Relaxed structures: P63/m Sr3GaN3(0001) on Fm-3m ThO2(111)

1 cell of Sr3GaN3(0001) on 4 of ThO2(111), with [2-1-10] along [10-1]; the film is strained by +4.7% and +4.7% in the plane and −2.9% along its normal. The learned potential PET-MAD placed the film on the substrate, for up to three pairs of terminations. DFT then relaxed up to 6 Å on each side of the interface, with the rest of the substrate held and the rest of the film rigid, and the same atoms of each slab alone.

The interface (9 Ga, 27 N, 48 O, 27 Sr and 24 Th atoms), relaxed in r2SCAN+rVV10:
135
Lattice="7.9049 0 0 -3.9524 6.8458 0 0 0 56" pbc="T T F"
O 3.948 0.001 7.573
O 7.9 0.001 7.573
O 1.972 3.424 7.573
O 5.924 3.424 7.573
Th 1.973 1.14 8.308
Th 5.926 1.14 8.308
Th -0.003 4.563 8.308
Th 3.95 4.563 8.308
O -0.001 2.284 9.149
O 3.951 2.284 9.149
O -1.977 5.707 9.149
O 1.975 5.707 9.149
O 1.976 1.141 10.659
O 5.929 1.141 10.659
O 0 4.563 10.659
O 3.953 4.563 10.659
Th -0.002 2.282 11.477
Th 3.95 2.282 11.477
Th -1.978 5.705 11.477
Th 1.974 5.705 11.477
O 0 0 12.294
O 3.952 0 12.294
O -1.976 3.423 12.294
O 1.976 3.423 12.294
O 0 2.282 13.908
O 3.952 2.282 13.908
O -1.976 5.705 13.908
O 1.976 5.705 13.908
Th 0 0 14.714
Th 3.952 0 14.714
Th -1.976 3.423 14.714
Th 1.976 3.423 14.714
O 1.976 1.141 15.521
O 5.929 1.141 15.521
O 0 4.564 15.521
O 3.952 4.564 15.521
O 0 0 17.135
O 3.952 0 17.135
O -1.976 3.423 17.135
O 1.976 3.423 17.135
Th 1.976 1.141 17.941
Th 5.929 1.141 17.941
Th 0 4.564 17.941
Th 3.952 4.564 17.941
O 0 2.282 18.748
O 3.952 2.282 18.748
O -1.976 5.705 18.748
O 1.976 5.705 18.748
O 1.976 1.136 20.366
O 5.929 1.141 20.358
O -0.004 4.566 20.365
O 3.957 4.566 20.365
Th -0.013 2.276 21.162
Th 3.966 2.274 21.162
Th -1.975 5.705 21.191
Th 1.978 5.72 21.162
O 1.977 3.424 21.944
O -1.976 3.427 22.004
O -3.949 6.844 22.003
O -0.002 6.843 22.004
O 0.047 2.265 23.534
O 3.945 2.329 23.535
O 1.94 5.675 23.534
O -1.976 5.705 23.625
Th 1.977 3.423 24.236
Th 0.066 0.104 24.43
Th 5.806 3.427 24.436
Th 0.059 6.738 24.432
O 5.931 1.141 24.998
O 2.119 1.185 25.15
O -0.033 4.42 25.149
O 3.845 4.666 25.149
Ga 5.931 1.141 27.118
N -0.047 0.831 27.319
N 5.24 2.968 27.308
N 0.744 6.478 27.315
Sr 2.798 1.275 27.509
Sr -0.293 3.786 27.511
Sr 3.442 5.209 27.511
Sr 0.277 0.931 30.004
Sr 4.996 3.189 30.003
Sr 0.677 6.149 30.001
N 2.753 1.683 30.052
Ga 1.983 3.425 30.063
N 0.088 3.629 30.052
N 3.106 4.961 30.053
N -0.069 0.967 32.636
Ga 5.936 1.142 32.637
Sr 2.899 1.32 32.637
N 5.137 2.874 32.636
Sr -0.301 3.684 32.635
Sr 3.351 5.271 32.639
N 0.881 6.43 32.638
Sr 0.311 0.883 35.259
N 2.778 1.691 35.261
Sr 5.02 3.249 35.259
Ga 1.983 3.424 35.26
N 0.084 3.601 35.258
N 3.088 4.982 35.26
Sr 0.619 6.142 35.261
N -0.069 0.967 37.881
Ga 5.936 1.142 37.882
Sr 2.899 1.32 37.883
N 5.137 2.874 37.881
Sr -0.301 3.684 37.88
Sr 3.351 5.271 37.885
N 0.881 6.43 37.884
Sr 0.311 0.883 40.504
N 2.778 1.691 40.506
Sr 5.02 3.249 40.505
Ga 1.983 3.424 40.505
N 0.084 3.601 40.503
N 3.088 4.982 40.505
Sr 0.619 6.142 40.506
N -0.069 0.967 43.127
Ga 5.936 1.142 43.127
Sr 2.899 1.32 43.128
N 5.137 2.874 43.126
Sr -0.301 3.684 43.126
Sr 3.351 5.271 43.13
N 0.881 6.43 43.129
Sr 0.303 0.923 45.745
Sr 4.989 3.222 45.743
Sr 0.659 6.131 45.746
N 2.75 1.678 45.772
Ga 1.981 3.425 45.783
N 0.079 3.632 45.772
N 3.111 4.967 45.771
N -0.06 1.024 48.283
Sr 2.967 1.26 48.306
N 5.075 2.855 48.281
Sr -0.388 3.655 48.306
Sr 3.364 5.358 48.31
N 0.92 6.383 48.286
Ga 5.931 1.14 48.469

The strained slab of P63/m Sr3GaN3(0001) alone (9 Ga, 27 N and 27 Sr atoms), relaxed in r2SCAN+rVV10:
63
Lattice="7.9049 0 0 -3.9524 6.8458 0 0 0 34.56" pbc="T T F"
Ga 5.937 1.142 6.71
N -0.055 1.035 6.882
Sr 2.972 1.263 6.854
N 5.075 2.852 6.88
Sr -0.384 3.65 6.854
Sr 3.371 5.363 6.855
N 0.936 6.388 6.883
Sr 0.306 0.932 9.42
N 2.768 1.678 9.395
Sr 4.987 3.214 9.42
Ga 1.986 3.425 9.378
N 0.081 3.622 9.395
N 3.108 4.975 9.396
Sr 0.666 6.127 9.42
N -0.064 0.968 12.034
Ga 5.94 1.142 12.035
Sr 2.904 1.32 12.035
N 5.141 2.875 12.034
Sr -0.297 3.685 12.033
Sr 3.355 5.271 12.037
N 0.885 6.431 12.036
Sr 0.315 0.884 14.657
N 2.782 1.692 14.659
Sr 5.024 3.25 14.657
Ga 1.987 3.425 14.658
N 0.089 3.601 14.656
N 3.092 4.982 14.658
Sr 0.623 6.143 14.659
N -0.064 0.968 17.279
Ga 5.94 1.142 17.28
Sr 2.904 1.32 17.28
N 5.141 2.875 17.279
Sr -0.297 3.685 17.278
Sr 3.355 5.271 17.283
N 0.885 6.431 17.282
Sr 0.315 0.884 19.902
N 2.782 1.692 19.904
Sr 5.024 3.25 19.903
Ga 1.987 3.425 19.903
N 0.089 3.601 19.901
N 3.092 4.982 19.903
Sr 0.623 6.143 19.904
N -0.064 0.968 22.524
Ga 5.94 1.142 22.525
Sr 2.904 1.32 22.526
N 5.141 2.875 22.524
Sr -0.297 3.685 22.524
Sr 3.355 5.271 22.528
N 0.885 6.431 22.527
Sr 0.307 0.924 25.143
Sr 4.993 3.223 25.141
Sr 0.663 6.131 25.144
N 2.755 1.678 25.17
Ga 1.985 3.426 25.181
N 0.083 3.633 25.17
N 3.115 4.967 25.169
N -0.056 1.024 27.68
Sr 2.971 1.26 27.704
N 5.079 2.856 27.679
Sr -0.384 3.655 27.704
Sr 3.368 5.359 27.708
N 0.924 6.384 27.684
Ga 5.935 1.141 27.867
